Relaxed crystal structures

ZrNF (P21/c), relaxed in r2SCAN:
{"group": "P2_1/c", "cell": {"a": 5.376, "b": 5.323, "c": 5.395, "beta": 99.98}, "sites": [["Zr", "4e", 0.1796, 0.0214, 0.2848], ["N", "4e", 0.0374, 0.7473, 0.5092], ["F", "4e", 0.4508, 0.1708, 0.6591]]}

BaClF (P4/nmm), relaxed in r2SCAN:
{"group": "P4/nmm", "origin": 2, "cell": {"a": 4.405, "c": 7.24}, "sites": [["Ba", "2c", 0.25, 0.25, 0.2039], ["Cl", "2c", 0.25, 0.25, 0.6495], ["F", "2a", 0.75, 0.25, 0]]}

CaClF (P4/nmm), relaxed in r2SCAN:
{"group": "P4/nmm", "origin": 2, "cell": {"a": 3.867, "c": 6.871}, "sites": [["Ca", "2c", 0.25, 0.25, 0.1932], ["Cl", "2c", 0.25, 0.25, 0.6465], ["F", "2a", 0.75, 0.25, 0]]}

ScOF (P21/c), relaxed in r2SCAN:
{"group": "P2_1/c", "cell": {"a": 5.167, "b": 5.146, "c": 5.236, "beta": 99.79}, "sites": [["Sc", "4e", 0.1918, 0.0275, 0.2876], ["O", "4e", 0.0441, 0.7462, 0.5123], ["F", "4e", 0.4424, 0.1724, 0.6598]]}
